Relaxed structures: Pbcn V2C(010) on Fm-3m K2O(111)

3 cells of V2C(010) on 4 of K2O(111), with [100] along [10-1]; the film is strained by +3.5% and −0.6% in the plane and −0.9% along its normal. The learned potential PET-MAD placed the film on the substrate, for up to three pairs of terminations. DFT then relaxed up to 6 Å on each side of the interface, with the rest of the substrate held and the rest of the film rigid, and the same atoms of each slab alone.

The interface (30 C, 40 K, 20 O and 60 V atoms), relaxed in r2SCAN+rVV10:
150
Lattice="4.477 0 0 0 15.5089 0 0 0 46.08" pbc="T T F"
K 2.24 1.284 7.009
K 0.002 5.161 7.009
K 2.24 9.038 7.009
K 0.002 12.916 7.009
O 0 2.579 8.056
O 2.239 6.456 8.056
O 0 10.333 8.056
O 2.239 14.211 8.056
K 2.242 3.873 8.963
K 0.003 7.75 8.963
K 2.242 11.627 8.963
K 0.003 15.505 8.963
K 4.475 2.581 10.788
K 2.236 6.459 10.788
K 4.475 10.336 10.788
K 2.236 14.213 10.788
O 2.241 3.875 11.702
O 0.003 7.752 11.702
O 2.241 11.629 11.702
O 0.003 15.507 11.702
K 2.239 1.292 12.598
K 0 5.17 12.598
K 2.239 9.047 12.598
K 0 12.924 12.598
K 0 0 14.426
K 2.239 3.877 14.426
K 0 7.755 14.426
K 2.239 11.632 14.426
O 2.239 1.292 15.34
O 0 5.17 15.34
O 2.239 9.047 15.34
O 0 12.924 15.34
K 0 2.585 16.253
K 2.239 6.462 16.253
K 0 10.339 16.253
K 2.239 14.216 16.253
K 2.239 1.292 18.081
K 0 5.17 18.081
K 2.239 9.047 18.081
K 0 12.924 18.081
O 2.249 14.197 18.921
O 0.022 2.602 18.96
O 4.436 10.328 19.033
O 2.219 6.468 19.059
K 0.024 0.018 19.79
K 2.281 3.89 19.923
K 2.17 11.606 19.856
K 4.438 7.729 20.021
K 2.308 14.188 21.573
K 0.096 2.545 21.717
K 4.318 10.463 21.814
K 2.155 6.369 21.99
O 0.095 15.499 22.398
O 2.326 3.725 22.64
O 2.087 11.727 22.558
O 4.32 7.709 22.808
K 2.381 1.081 23.47
K 2.013 9.165 23.515
K 0.129 13.245 23.62
K 4.391 4.905 23.819
C 1.896 4.729 26.3
C 1.917 9.817 26.334
C 1.867 15.006 26.276
V 2.807 3.057 26.422
V 0.882 1.123 26.471
V 1.011 6.389 26.498
V 2.937 8.221 26.468
V 0.945 11.446 26.468
V 2.805 13.369 26.504
C 4.084 2.107 27.632
C 4.14 12.421 27.648
V 2.981 0.418 27.722
V 0.765 3.767 27.706
V 3.031 5.59 27.731
C 4.16 7.268 27.689
V 3.021 10.754 27.75
V 0.755 14.106 27.733
V 0.801 8.948 27.763
V 0.763 1.214 29.073
V 2.978 2.99 29.075
C 4.134 4.67 29.133
V 0.802 6.355 29.1
V 2.996 8.152 29.085
V 0.797 11.545 29.084
V 2.992 13.318 29.085
C 4.114 15.021 29.133
C 4.136 9.849 29.155
C 1.882 2.091 30.536
C 1.895 7.261 30.547
C 1.889 12.434 30.546
V 3.023 0.423 30.564
V 0.744 3.761 30.565
V 3.034 5.585 30.57
V 0.75 8.931 30.578
V 3.034 10.76 30.571
V 0.745 14.108 30.563
V 0.736 1.179 31.901
V 3.042 3.004 31.898
C 1.89 4.675 31.943
V 0.736 6.348 31.901
V 3.042 8.174 31.898
C 1.89 9.845 31.943
V 0.736 11.518 31.901
V 3.042 13.343 31.898
C 1.89 15.014 31.943
V 2.975 0.418 33.412
C 4.128 2.091 33.367
V 0.804 3.764 33.41
V 2.975 5.588 33.412
C 4.128 7.261 33.367
V 0.804 8.934 33.41
V 2.975 10.757 33.412
C 4.128 12.431 33.367
V 0.804 14.103 33.41
V 0.785 1.178 34.736
V 2.994 3.001 34.735
V 0.785 6.348 34.736
V 2.994 8.171 34.735
V 0.785 11.518 34.736
V 2.994 13.341 34.735
C 4.129 4.674 34.785
C 4.129 9.844 34.785
C 4.129 15.013 34.785
V 3.018 0.414 36.224
C 1.888 2.088 36.166
V 0.759 3.764 36.227
V 3.018 5.584 36.224
C 1.888 7.257 36.166
V 0.759 8.934 36.227
V 3.018 10.754 36.224
C 1.888 12.427 36.166
V 0.759 14.104 36.227
V 0.775 1.194 37.607
V 3.005 2.978 37.603
V 0.775 6.364 37.607
V 3.005 8.148 37.603
V 0.775 11.534 37.607
V 3.005 13.317 37.603
C 1.892 4.671 37.66
C 1.892 9.841 37.66
C 1.892 15.01 37.66
V 3.207 0.413 38.86
V 0.582 3.756 38.862
V 3.207 5.582 38.86
V 0.582 8.926 38.862
V 3.207 10.752 38.86
V 0.582 14.095 38.862
C 4.129 2.087 39.05
C 4.129 7.257 39.05
C 4.129 12.426 39.05

The strained slab of Pbcn V2C(010) alone (30 C and 60 V atoms), relaxed in r2SCAN+rVV10:
90
Lattice="4.477 0 0 0 15.5089 0 0 0 25.92" pbc="T T F"
C 1.872 4.669 6.627
C 1.872 9.838 6.626
C 1.872 15.008 6.626
V 0.92 1.128 6.776
V 2.825 3.04 6.775
V 0.92 6.298 6.776
V 2.825 8.21 6.775
V 0.92 11.468 6.776
V 2.825 13.379 6.775
V 2.994 0.409 8.04
C 4.111 2.084 7.956
V 0.75 3.759 8.04
V 2.994 5.578 8.04
C 4.111 7.254 7.956
V 0.751 8.929 8.04
V 2.994 10.748 8.04
C 4.111 12.423 7.956
V 0.75 14.099 8.04
V 0.771 1.196 9.388
V 2.973 2.973 9.386
C 4.111 4.669 9.446
V 0.771 6.365 9.388
V 2.973 8.143 9.386
C 4.111 9.838 9.446
V 0.771 11.535 9.387
V 2.973 13.312 9.386
C 4.111 15.008 9.446
C 1.872 2.084 10.847
C 1.872 7.254 10.847
C 1.872 12.423 10.847
V 3.015 0.412 10.873
V 0.731 3.757 10.873
V 3.015 5.582 10.873
V 0.731 8.927 10.873
V 3.015 10.751 10.873
V 0.731 14.096 10.873
V 0.72 1.172 12.206
V 3.026 2.998 12.203
C 1.874 4.668 12.248
V 0.72 6.342 12.206
V 3.026 8.167 12.203
C 1.874 9.838 12.248
V 0.72 11.512 12.206
V 3.026 13.337 12.203
C 1.874 15.008 12.248
V 2.959 0.411 13.717
C 4.112 2.085 13.673
V 0.788 3.757 13.715
V 2.959 5.581 13.717
C 4.112 7.254 13.673
V 0.788 8.927 13.715
V 2.959 10.751 13.717
C 4.112 12.424 13.673
V 0.788 14.097 13.715
V 0.769 1.172 15.041
V 2.978 2.995 15.04
V 0.769 6.341 15.041
V 2.978 8.164 15.04
V 0.769 11.511 15.041
V 2.978 13.334 15.04
C 4.112 4.668 15.09
C 4.112 9.837 15.09
C 4.112 15.007 15.09
V 3.001 0.408 16.529
C 1.872 2.081 16.471
V 0.743 3.758 16.532
V 3.001 5.577 16.529
C 1.872 7.251 16.471
V 0.743 8.928 16.532
V 3.001 10.747 16.529
C 1.872 12.421 16.471
V 0.743 14.097 16.532
V 0.759 1.188 17.912
V 2.989 2.972 17.908
V 0.759 6.358 17.912
V 2.989 8.141 17.908
V 0.759 11.527 17.912
V 2.989 13.311 17.908
C 1.875 4.665 17.965
C 1.875 9.834 17.965
C 1.875 15.004 17.965
V 3.191 0.406 19.165
V 0.566 3.75 19.167
V 3.191 5.576 19.165
V 0.566 8.919 19.167
V 3.191 10.745 19.165
V 0.566 14.089 19.167
C 4.112 2.081 19.355
C 4.112 7.25 19.355
C 4.112 12.42 19.355
